Relaxed structures: Cmcm La3TaO7(001) on Immm LiC(011)

1 cell of La3TaO7(001) on 3 of LiC(011), with [110] along [31-1]; the film is strained by −3.8% and −4.6% in the plane and +3.2% along its normal. The learned potential PET-MAD placed the film on the substrate, for up to three pairs of terminations. DFT then relaxed up to 6 Å on each side of the interface, with the rest of the substrate held and the rest of the film rigid, and the same atoms of each slab alone.

The interface (36 C, 15 La, 36 Li, 35 O and 5 Ta atoms), relaxed in r2SCAN+rVV10:
127
Lattice="-5.3727 -3.5901 0 5.3727 -3.5901 0 0 0 53.76" pbc="T T F"
Li -0.001 -5.929 7.137
Li -1.791 -2.339 7.137
Li 1.79 -2.339 7.137
C -3.583 -3.839 7.517
C -0.001 -3.839 7.517
C 3.58 -3.839 7.517
C -3.581 -2.957 8.399
C 0.001 -2.957 8.399
C 3.583 -2.957 8.399
Li -1.788 -4.415 8.879
Li 1.794 -4.415 8.879
Li 0.003 -0.825 8.879
Li -3.584 -2.72 10.591
Li -0.002 -2.72 10.591
Li 3.58 -2.72 10.591
C -1.795 -4.161 11.07
C 1.787 -4.161 11.07
C -0.004 -0.571 11.07
C 0 -6.912 11.993
C -1.791 -3.322 11.993
C 1.791 -3.322 11.993
Li -3.582 -4.774 12.46
Li 0 -4.774 12.46
Li 3.582 -4.774 12.46
Li 0 -6.665 14.169
Li -1.791 -3.075 14.169
Li 1.791 -3.075 14.169
C -3.582 -4.527 14.636
C 0 -4.527 14.636
C 3.582 -4.527 14.636
C -3.582 -3.688 15.565
C 0 -3.688 15.565
C 3.582 -3.688 15.565
Li -1.791 -5.139 16.032
Li 1.791 -5.139 16.032
Li 0 -1.549 16.032
Li -3.582 -3.441 17.74
Li 0 -3.441 17.74
Li 3.582 -3.441 17.74
C -1.791 -4.892 18.207
C 1.791 -4.892 18.207
C 0 -1.302 18.207
C -1.791 -4.053 19.136
C 1.791 -4.053 19.136
C 0 -0.463 19.136
Li 0 -5.504 19.603
Li -1.791 -1.914 19.603
Li 1.791 -1.914 19.603
Li -1.791 -3.806 21.312
Li 1.791 -3.806 21.312
Li 0 -0.216 21.312
C 0 -5.257 21.779
C -1.791 -1.667 21.779
C 1.791 -1.667 21.779
C -3.628 -4.411 22.695
C 0.048 -4.412 22.696
C 3.583 -4.435 22.724
Li -1.789 -5.826 23.14
Li 1.818 -5.897 23.194
Li -0.023 -2.308 23.194
Li -3.713 -4.313 24.858
Li 0.138 -4.314 24.86
Li 3.587 -4.096 24.969
C -1.788 -5.441 25.227
C 1.832 -5.717 25.398
C -0.033 -2.127 25.398
C 1.881 -4.876 26.324
Li -1.788 -3.09 26.288
C -0.077 -1.287 26.325
C -1.783 -5.248 26.455
Li 0.734 -6.618 27.376
Li 1.076 -3.025 27.377
O -3.083 -3.43 28.425
O -0.477 -3.431 28.427
Ta -1.78 -4.871 28.662
La -1.783 -1.194 28.714
O -0.419 -6.254 28.89
O 2.229 -2.662 28.892
O 2.25 -5.014 30.637
La -4.177 -3.438 30.642
La 0.615 -3.437 30.643
O -0.442 -1.423 30.637
O -1.78 -4.442 30.684
O -0.411 -6.227 32.404
O 2.222 -2.636 32.403
Ta -1.781 -4.848 32.658
La -1.781 -1.25 32.67
O -3.145 -3.461 32.913
O -0.415 -3.464 32.913
La 0.637 -6.245 34.657
O -1.783 -5.272 34.659
O 2.24 -4.654 34.661
La 1.177 -2.656 34.659
O -0.431 -1.067 34.657
O -3.134 -3.464 36.398
O -0.406 -3.489 36.394
Ta -1.779 -4.851 36.654
La -1.781 -1.259 36.66
O -0.423 -6.238 36.918
O 2.222 -2.625 36.926
O 2.24 -5.047 38.66
O -1.771 -4.432 38.658
La -4.197 -3.459 38.658
La 0.639 -3.454 38.658
O -0.432 -1.458 38.657
O -0.424 -6.239 40.395
O 2.22 -2.625 40.391
Ta -1.779 -4.851 40.654
La -1.78 -1.261 40.657
O -3.134 -3.465 40.919
O -0.407 -3.49 40.925
La 0.638 -6.23 42.627
O -1.782 -5.295 42.623
La 1.176 -2.64 42.633
O 2.251 -4.644 42.68
O -0.44 -1.055 42.676
O -3.155 -3.489 44.34
O -0.401 -3.489 44.346
Ta -1.779 -4.877 44.646
La -1.782 -1.195 44.719
O -0.391 -6.237 44.903
O 2.206 -2.646 44.907
O -1.78 -4.395 46.527
La -4.025 -3.457 46.531
La 0.461 -3.459 46.539
O 2.086 -4.972 46.646
O -0.273 -1.384 46.65

The strained slab of Cmcm La3TaO7(001) alone (15 La, 35 O and 5 Ta atoms), relaxed in r2SCAN+rVV10:
55
Lattice="-5.3727 -3.5901 0 5.3727 -3.5901 0 0 0 32" pbc="T T F"
O -3.073 -3.469 6.898
O -0.487 -3.469 6.896
La -1.778 -1.275 7.125
O -0.471 -6.294 7.266
Ta -1.78 -4.846 7.295
O 2.287 -2.707 7.26
O 2.282 -5.005 9.034
La -4.268 -3.356 8.985
La 0.71 -3.357 8.983
O -0.466 -1.417 9.034
O -1.781 -4.441 9.145
O -0.425 -6.218 10.854
O 2.239 -2.628 10.852
Ta -1.78 -4.823 11.144
La -1.778 -1.244 11.091
O -3.15 -3.446 11.33
O -0.408 -3.448 11.328
La 0.638 -6.244 13.096
O -1.781 -5.271 13.099
O 2.241 -4.653 13.101
La 1.178 -2.655 13.099
O -0.43 -1.066 13.097
O -3.132 -3.463 14.838
O -0.404 -3.488 14.834
Ta -1.777 -4.85 15.094
La -1.779 -1.258 15.1
O -0.422 -6.237 15.358
O 2.224 -2.624 15.366
O 2.242 -5.046 17.1
O -1.77 -4.431 17.098
La -4.196 -3.458 17.098
La 0.641 -3.454 17.098
O -0.43 -1.457 17.097
O -0.422 -6.238 18.835
O 2.222 -2.624 18.831
Ta -1.778 -4.85 19.094
La -1.778 -1.26 19.097
O -3.132 -3.464 19.359
O -0.406 -3.489 19.365
La 0.639 -6.229 21.067
O -1.78 -5.294 21.063
O 2.252 -4.644 21.12
La 1.177 -2.639 21.073
O -0.439 -1.054 21.116
O -3.153 -3.488 22.78
O -0.399 -3.488 22.786
Ta -1.778 -4.876 23.086
La -1.781 -1.194 23.159
O -0.39 -6.235 23.343
O 2.208 -2.645 23.347
O -1.779 -4.394 24.967
La -4.023 -3.456 24.971
La 0.462 -3.458 24.979
O 2.087 -4.971 25.086
O -0.272 -1.383 25.09

The interface (36 C, 15 La, 36 Li, 35 O and 5 Ta atoms), relaxed in r2SCAN+rVV10:
127
Lattice="-5.3727 -3.5901 0 5.3727 -3.5901 0 0 0 53.76" pbc="T T F"
Li -0.001 -5.929 7.034
Li -1.791 -2.339 7.034
Li 1.79 -2.339 7.034
C -3.583 -3.839 7.413
C -0.001 -3.839 7.413
C 3.58 -3.839 7.413
C -3.581 -2.957 8.296
C 0.001 -2.957 8.296
C 3.583 -2.957 8.296
Li -1.788 -4.415 8.776
Li 1.794 -4.415 8.776
Li 0.003 -0.825 8.776
Li -3.584 -2.72 10.488
Li -0.002 -2.72 10.488
Li 3.58 -2.72 10.488
C -1.795 -4.161 10.966
C 1.787 -4.161 10.966
C -0.004 -0.571 10.966
C 0 -6.912 11.89
C -1.791 -3.322 11.89
C 1.791 -3.322 11.89
Li -3.582 -4.774 12.357
Li 0 -4.774 12.357
Li 3.582 -4.774 12.357
Li 0 -6.665 14.066
Li -1.791 -3.075 14.066
Li 1.791 -3.075 14.066
C -3.582 -4.527 14.533
C 0 -4.527 14.533
C 3.582 -4.527 14.533
C -3.582 -3.688 15.462
C 0 -3.688 15.462
C 3.582 -3.688 15.462
Li -1.791 -5.139 15.929
Li 1.791 -5.139 15.929
Li 0 -1.549 15.929
Li -3.582 -3.441 17.637
Li 0 -3.441 17.637
Li 3.582 -3.441 17.637
C -1.791 -4.892 18.104
C 1.791 -4.892 18.104
C 0 -1.302 18.104
C -1.791 -4.053 19.033
C 1.791 -4.053 19.033
C 0 -0.463 19.033
Li 0 -5.504 19.5
Li -1.791 -1.914 19.5
Li 1.791 -1.914 19.5
Li -1.791 -3.806 21.209
Li 1.791 -3.806 21.209
Li 0 -0.216 21.209
C 0 -5.257 21.675
C -1.791 -1.667 21.675
C 1.791 -1.667 21.675
C -3.597 -4.408 22.593
C 0.018 -4.408 22.592
C 3.582 -4.434 22.616
Li -1.789 -5.87 23.043
Li 1.782 -5.868 23.09
Li 0.011 -2.276 23.089
Li -3.61 -4.159 24.775
Li 0.036 -4.153 24.772
Li 3.584 -4.199 24.762
C -1.787 -5.592 25.182
C 1.751 -5.638 25.3
C 0.041 -2.045 25.297
C -1.785 -4.621 25.972
C 1.746 -4.803 26.233
C 0.053 -1.216 26.235
Li -0.375 -6.279 26.652
Li 2.205 -2.698 26.675
Li -1.79 -2.576 26.765
O -0.326 -6.031 28.522
O 2.115 -2.442 28.535
La -4.029 -3.937 28.673
La 0.439 -3.936 28.666
O -1.794 -2.922 28.685
O 2.186 -4.729 30.349
O -0.402 -1.136 30.353
La 3.58 -2.603 30.552
Ta -1.794 -2.498 30.598
O -3.147 -3.906 30.887
O -0.439 -3.906 30.883
O -0.451 -6.316 32.57
La 1.154 -4.723 32.611
O 2.239 -2.727 32.566
O -1.795 -2.073 32.619
La 0.632 -1.135 32.615
O -3.147 -3.905 34.336
O -0.419 -3.881 34.332
Ta -1.792 -2.519 34.593
La 3.579 -2.521 34.598
O 2.209 -4.745 34.864
O -0.437 -1.131 34.857
O -0.445 -5.912 36.596
La -4.21 -3.911 36.596
La 0.626 -3.915 36.597
O -1.784 -2.938 36.596
O 2.227 -2.322 36.598
O 2.207 -4.744 38.329
O -0.437 -1.13 38.333
Ta -1.792 -2.518 38.593
La 3.58 -2.519 38.595
O -3.147 -3.905 38.858
O -0.421 -3.879 38.863
O -0.445 -6.302 40.593
La 1.164 -4.713 40.595
O 2.227 -2.715 40.598
O -1.796 -2.097 40.596
La 0.624 -1.124 40.593
O -3.162 -3.921 42.343
O -0.422 -3.919 42.344
Ta -1.792 -2.546 42.533
La 3.577 -2.535 42.604
O 2.226 -4.74 42.841
O -0.438 -1.151 42.834
O -1.787 -2.924 44.526
O -0.493 -5.946 44.672
La -4.291 -4.009 44.713
La 0.703 -4.013 44.711
O 2.272 -2.353 44.674
O 2.276 -4.653 46.416
Ta -1.789 -2.51 46.371
O -0.48 -1.067 46.417
La 3.576 -2.495 46.58
O -3.085 -3.882 46.783
O -0.495 -3.883 46.783

The strained slab of Cmcm La3TaO7(001) alone (15 La, 35 O and 5 Ta atoms), relaxed in r2SCAN+rVV10:
55
Lattice="-5.3727 -3.5901 0 5.3727 -3.5901 0 0 0 32" pbc="T T F"
O -0.283 -5.985 6.872
O 2.066 -2.394 6.872
La -4.042 -3.905 7.023
La 0.455 -3.907 7.02
O -1.793 -2.965 7.012
O 2.193 -4.702 8.649
O -0.407 -1.11 8.653
La 3.579 -2.572 8.847
Ta -1.793 -2.476 8.892
O -3.165 -3.869 9.201
O -0.421 -3.869 9.2
O -0.449 -6.298 10.874
La 1.161 -4.712 10.924
O 2.237 -2.709 10.872
O -1.796 -2.06 10.927
La 0.625 -1.123 10.927
O -3.147 -3.893 12.643
O -0.419 -3.868 12.64
Ta -1.792 -2.506 12.9
La 3.579 -2.508 12.905
O 2.209 -4.732 13.172
O -0.437 -1.119 13.164
O -0.445 -5.899 14.903
La -4.21 -3.898 14.904
La 0.626 -3.902 14.904
O -1.784 -2.925 14.904
O 2.227 -2.31 14.906
O 2.207 -4.732 16.637
O -0.437 -1.118 16.641
Ta -1.792 -2.506 16.9
La 3.58 -2.506 16.903
O -3.147 -3.892 17.165
O -0.421 -3.867 17.171
O -0.445 -6.29 18.901
La 1.164 -4.7 18.903
O 2.227 -2.703 18.905
O -1.796 -2.085 18.903
La 0.624 -1.112 18.9
O -3.162 -3.908 20.651
O -0.422 -3.906 20.651
Ta -1.792 -2.534 20.841
La 3.577 -2.523 20.912
O 2.226 -4.728 21.148
O -0.438 -1.138 21.141
O -1.787 -2.911 22.834
O -0.493 -5.933 22.979
La -4.291 -3.996 23.02
La 0.703 -4 23.018
O 2.272 -2.341 22.981
O 2.276 -4.641 24.724
Ta -1.789 -2.497 24.678
O -0.48 -1.054 24.725
La 3.576 -2.482 24.887
O -3.085 -3.87 25.09
O -0.495 -3.87 25.09
